Relaxed structures: P-3m1 Ge2As2Te5(0001) on Fm-3m MgS(100)

7 cells of Ge2As2Te5(0001) on 8 of MgS(100), with [1-100] along [011]; the film is strained by +2.9% and +1.8% in the plane and −1.9% along its normal. The learned potential PET-MAD placed the film on the substrate, for up to three pairs of terminations. DFT then relaxed up to 6 Å on each side of the interface, with the rest of the substrate held and the rest of the film rigid, and the same atoms of each slab alone.

The interface (28 As, 28 Ge, 56 Mg, 56 S and 70 Te atoms), relaxed in r2SCAN+rVV10:
238
Lattice="-7.3259 0 0 -3.6629 -14.6518 0 0 0 64" pbc="T T F"
S -9.159 -12.824 7.624
S -5.496 -12.824 7.624
S -9.159 -9.161 7.624
S -5.496 -9.161 7.624
S -5.496 -5.498 7.624
S -1.833 -5.498 7.624
S -5.496 -1.835 7.624
S -1.833 -1.835 7.624
Mg -7.329 -10.99 7.807
Mg -3.666 -10.99 7.807
Mg -7.329 -7.327 7.807
Mg -3.666 -7.327 7.807
Mg -7.329 -3.664 7.807
Mg -3.666 -3.664 7.807
Mg -3.666 -0.001 7.807
Mg -0.003 -0.001 7.807
Mg -9.158 -12.821 10.235
Mg -5.495 -12.821 10.235
Mg -9.158 -9.158 10.235
Mg -5.495 -9.158 10.235
Mg -5.495 -5.495 10.235
Mg -1.832 -5.495 10.235
Mg -5.495 -1.832 10.235
Mg -1.832 -1.832 10.235
S -7.327 -10.992 10.315
S -3.664 -10.992 10.315
S -7.327 -7.329 10.315
S -3.664 -7.329 10.315
S -7.327 -3.666 10.315
S -3.664 -3.666 10.315
S -3.664 -0.003 10.315
S -0.001 -0.003 10.315
S -9.157 -12.82 12.879
S -5.494 -12.82 12.879
Mg -7.326 -10.989 12.879
Mg -3.663 -10.989 12.879
S -9.157 -9.157 12.879
S -5.494 -9.157 12.879
Mg -7.326 -7.326 12.879
Mg -3.663 -7.326 12.879
S -5.494 -5.494 12.879
S -1.832 -5.494 12.879
Mg -7.326 -3.663 12.879
Mg -3.663 -3.663 12.879
S -5.494 -1.831 12.879
S -1.831 -1.831 12.879
Mg -3.663 0 12.879
Mg 0 0 12.879
Mg -9.157 -12.82 15.469
Mg -5.494 -12.82 15.469
S -7.326 -10.989 15.469
S -3.663 -10.989 15.469
Mg -9.157 -9.157 15.469
Mg -5.494 -9.157 15.469
S -7.326 -7.326 15.469
S -3.663 -7.326 15.469
Mg -5.494 -5.494 15.469
Mg -1.832 -5.494 15.469
S -7.326 -3.663 15.469
S -3.663 -3.663 15.469
Mg -5.494 -1.831 15.469
Mg -1.831 -1.831 15.469
S -3.663 0 15.469
S 0 0 15.469
S -9.157 -12.82 18.059
S -5.494 -12.82 18.059
Mg -7.326 -10.989 18.059
Mg -3.663 -10.989 18.059
S -9.157 -9.157 18.059
S -5.494 -9.157 18.059
Mg -7.326 -7.326 18.059
Mg -3.663 -7.326 18.059
S -5.494 -5.494 18.059
S -1.832 -5.494 18.059
Mg -7.326 -3.663 18.059
Mg -3.663 -3.663 18.059
S -5.494 -1.831 18.059
S -1.831 -1.831 18.059
Mg -3.663 0 18.059
Mg 0 0 18.059
S -7.321 -10.986 20.645
S -3.659 -10.986 20.629
S -3.659 -7.324 20.65
S -7.323 -3.664 20.636
S -3.658 -3.663 20.648
S -7.323 0 20.612
S -3.656 0.001 20.636
Mg -9.146 -12.819 20.673
Mg -5.496 -12.817 20.669
Mg -9.151 -9.156 20.687
Mg -5.492 -9.154 20.685
S -7.323 -7.326 20.651
Mg -5.489 -5.493 20.689
Mg -1.829 -5.495 20.688
Mg -5.484 -1.831 20.675
Mg -1.833 -1.833 20.672
Mg -3.651 -10.994 23.131
Mg -7.314 -3.657 23.145
Mg -7.316 0.001 23.091
Mg -7.312 -14.647 23.171
Mg -7.313 -10.998 23.183
Mg -7.314 -7.331 23.183
Mg -3.652 -7.32 23.18
Mg -3.651 -3.648 23.186
S -9.155 -12.832 23.278
S -5.481 -12.825 23.279
S -9.152 -9.171 23.307
S -5.485 -9.162 23.303
S -5.489 -5.483 23.307
S -1.823 -5.49 23.312
S -5.491 -1.816 23.281
S -1.82 -1.82 23.285
Te -3.775 -12.576 26.304
Te -7.461 -10.627 26.346
Te -3.772 -8.353 26.311
Te -7.439 -6.476 26.327
Te -3.792 -4.185 26.331
Te -7.438 -2.273 26.303
Te -3.848 -0.072 26.359
As -8.889 -12.591 27.847
As -5.239 -10.751 27.825
As -1.565 -4.116 27.815
As -5.227 -2.322 27.847
As -8.89 -8.291 27.852
As -5.229 -6.601 27.861
As -1.657 -0.095 27.85
Te -6.212 -12.666 29.639
Te -2.545 -2.165 29.637
Te -9.874 -10.558 29.727
Te -6.218 -8.457 29.694
Te -2.547 -6.373 29.695
Te -6.216 -4.258 29.721
Te -6.213 -0.077 29.735
Ge -3.967 -12.675 31.375
Ge -7.63 -10.581 31.375
Ge -3.967 -8.488 31.375
Ge -7.63 -6.395 31.375
Ge -3.967 -4.302 31.375
Ge -7.63 -2.209 31.375
Ge -3.967 -0.116 31.375
Te -8.659 -12.642 33.123
Te -4.996 -10.549 33.123
Te -8.659 -8.456 33.123
Te -4.996 -6.362 33.123
Te -1.333 -4.269 33.123
Te -4.996 -2.176 33.123
Te -1.333 -0.083 33.123
Ge -6.419 -12.677 34.874
Ge -2.756 -10.584 34.874
Ge -6.419 -8.491 34.874
Ge -2.756 -6.397 34.874
Ge -6.419 -4.304 34.874
Ge -2.756 -2.211 34.874
Ge -6.419 -0.118 34.874
Te -3.799 -12.64 36.519
Te -7.462 -10.547 36.519
Te -3.799 -8.454 36.519
Te -7.462 -6.36 36.519
Te -3.799 -4.267 36.519
Te -7.462 -2.174 36.519
Te -3.799 -0.081 36.519
As -8.929 -12.664 38.384
As -5.266 -10.571 38.384
As -8.929 -8.478 38.384
As -5.266 -6.385 38.384
As -1.603 -4.292 38.384
As -5.266 -2.199 38.384
As -1.603 -0.105 38.384
Te -6.288 -12.64 39.874
Te -9.951 -10.547 39.874
Te -6.288 -8.454 39.874
Te -2.625 -6.361 39.874
Te -6.288 -4.268 39.874
Te -2.625 -2.175 39.874
Te -6.288 -0.082 39.874
Te -3.81 -12.652 42.92
Te -7.473 -10.559 42.92
Te -3.81 -8.466 42.92
Te -7.473 -6.373 42.92
Te -3.81 -4.28 42.92
Te -7.473 -2.187 42.92
Te -3.81 -0.094 42.92
As -8.852 -12.703 44.416
As -5.189 -10.61 44.416
As -8.852 -8.517 44.416
As -5.189 -6.423 44.416
As -1.526 -4.33 44.416
As -5.189 -2.237 44.416
As -1.526 -0.144 44.416
Te -6.224 -12.632 46.256
Te -9.887 -10.539 46.256
Te -6.224 -8.446 46.256
Te -2.561 -6.353 46.256
Te -6.224 -4.26 46.256
Te -2.561 -2.166 46.256
Te -6.224 -0.073 46.256
Ge -3.967 -12.675 47.934
Ge -7.63 -10.581 47.934
Ge -3.967 -8.488 47.934
Ge -7.63 -6.395 47.934
Ge -3.967 -4.302 47.934
Ge -7.63 -2.209 47.934
Ge -3.967 -0.116 47.934
Te -8.659 -12.642 49.682
Te -4.996 -10.549 49.682
Te -8.659 -8.456 49.682
Te -4.996 -6.362 49.682
Te -1.333 -4.269 49.682
Te -4.996 -2.176 49.682
Te -1.333 -0.083 49.682
Ge -6.419 -12.677 51.433
Ge -2.756 -10.584 51.433
Ge -6.419 -8.491 51.433
Ge -2.756 -6.397 51.433
Ge -6.419 -4.304 51.433
Ge -2.756 -2.211 51.433
Ge -6.419 -0.118 51.433
Te -3.808 -12.643 53.084
Te -7.471 -10.55 53.084
Te -3.808 -8.457 53.084
Te -7.471 -6.364 53.084
Te -3.808 -4.27 53.084
Te -7.471 -2.177 53.084
Te -3.808 -0.084 53.084
As -8.956 -12.66 54.914
As -5.293 -10.567 54.914
As -8.956 -8.473 54.914
As -5.293 -6.38 54.914
As -1.63 -4.287 54.914
As -5.293 -2.194 54.914
As -1.63 -0.101 54.914
Te -6.278 -12.639 56.436
Te -9.941 -10.546 56.436
Te -6.278 -8.453 56.436
Te -2.615 -6.359 56.436
Te -6.278 -4.266 56.436
Te -2.615 -2.173 56.436
Te -6.278 -0.08 56.436

The strained slab of P-3m1 Ge2As2Te5(0001) alone (28 As, 28 Ge and 70 Te atoms), relaxed in r2SCAN+rVV10:
126
Lattice="-7.3259 0 0 -3.6629 -14.6518 0 0 0 43.2" pbc="T T F"
Te -3.779 -12.643 6.545
Te -7.442 -10.55 6.545
Te -3.779 -8.457 6.545
Te -7.442 -6.364 6.545
Te -3.779 -4.27 6.545
Te -7.442 -2.177 6.545
Te -3.779 -0.084 6.545
As -8.877 -12.696 8.045
As -5.214 -10.603 8.045
As -8.877 -8.51 8.045
As -5.214 -6.417 8.045
As -1.551 -4.323 8.045
As -5.214 -2.23 8.045
As -1.551 -0.137 8.045
Te -6.218 -12.634 9.886
Te -9.881 -10.541 9.886
Te -6.218 -8.448 9.886
Te -2.555 -6.355 9.886
Te -6.218 -4.262 9.886
Te -2.555 -2.169 9.886
Te -6.218 -0.076 9.886
Ge -3.974 -12.667 11.565
Ge -7.637 -10.573 11.565
Ge -3.974 -8.48 11.565
Ge -7.637 -6.387 11.565
Ge -3.974 -4.294 11.565
Ge -7.637 -2.201 11.565
Ge -3.974 -0.108 11.565
Te -8.666 -12.634 13.314
Te -5.003 -10.541 13.314
Te -8.666 -8.447 13.314
Te -5.003 -6.354 13.314
Te -1.34 -4.261 13.314
Te -5.003 -2.168 13.314
Te -1.34 -0.075 13.314
Ge -6.426 -12.669 15.064
Ge -2.763 -10.576 15.064
Ge -6.426 -8.483 15.064
Ge -2.763 -6.389 15.064
Ge -6.426 -4.296 15.064
Ge -2.763 -2.203 15.064
Ge -6.426 -0.11 15.064
Te -3.806 -12.632 16.709
Te -7.469 -10.539 16.709
Te -3.806 -8.445 16.709
Te -7.469 -6.352 16.709
Te -3.806 -4.259 16.709
Te -7.469 -2.166 16.709
Te -3.806 -0.073 16.709
As -8.936 -12.656 18.574
As -5.273 -10.563 18.574
As -8.936 -8.47 18.574
As -5.273 -6.377 18.574
As -1.61 -4.284 18.574
As -5.273 -2.191 18.574
As -1.61 -0.097 18.574
Te -6.295 -12.632 20.065
Te -9.958 -10.539 20.065
Te -6.295 -8.446 20.065
Te -2.632 -6.353 20.065
Te -6.295 -4.26 20.065
Te -2.632 -2.167 20.065
Te -6.295 -0.074 20.065
Te -3.817 -12.644 23.11
Te -7.48 -10.551 23.11
Te -3.817 -8.458 23.11
Te -7.48 -6.365 23.11
Te -3.817 -4.272 23.11
Te -7.48 -2.179 23.11
Te -3.817 -0.086 23.11
As -8.859 -12.695 24.606
As -5.196 -10.602 24.606
As -8.859 -8.509 24.606
As -5.196 -6.415 24.606
As -1.533 -4.322 24.606
As -5.196 -2.229 24.606
As -1.533 -0.136 24.606
Te -6.231 -12.624 26.447
Te -9.894 -10.531 26.447
Te -6.231 -8.438 26.447
Te -2.568 -6.345 26.447
Te -6.231 -4.252 26.447
Te -2.568 -2.158 26.447
Te -6.231 -0.065 26.447
Ge -3.974 -12.667 28.124
Ge -7.637 -10.573 28.124
Ge -3.974 -8.48 28.124
Ge -7.637 -6.387 28.124
Ge -3.974 -4.294 28.124
Ge -7.637 -2.201 28.124
Ge -3.974 -0.108 28.124
Te -8.666 -12.634 29.873
Te -5.003 -10.541 29.873
Te -8.666 -8.447 29.873
Te -5.003 -6.354 29.873
Te -1.34 -4.261 29.873
Te -5.003 -2.168 29.873
Te -1.34 -0.075 29.873
Ge -6.426 -12.669 31.623
Ge -2.763 -10.576 31.623
Ge -6.426 -8.483 31.623
Ge -2.763 -6.389 31.623
Ge -6.426 -4.296 31.623
Ge -2.763 -2.203 31.623
Ge -6.426 -0.11 31.623
Te -3.815 -12.635 33.275
Te -7.478 -10.542 33.275
Te -3.815 -8.449 33.275
Te -7.478 -6.356 33.275
Te -3.815 -4.262 33.275
Te -7.478 -2.169 33.275
Te -3.815 -0.076 33.275
As -8.963 -12.652 35.104
As -5.3 -10.559 35.104
As -8.963 -8.466 35.104
As -5.3 -6.372 35.104
As -1.637 -4.279 35.104
As -5.3 -2.186 35.104
As -1.637 -0.093 35.104
Te -6.285 -12.631 36.626
Te -9.948 -10.538 36.626
Te -6.285 -8.444 36.626
Te -2.622 -6.351 36.626
Te -6.285 -4.258 36.626
Te -2.622 -2.165 36.626
Te -6.285 -0.072 36.626
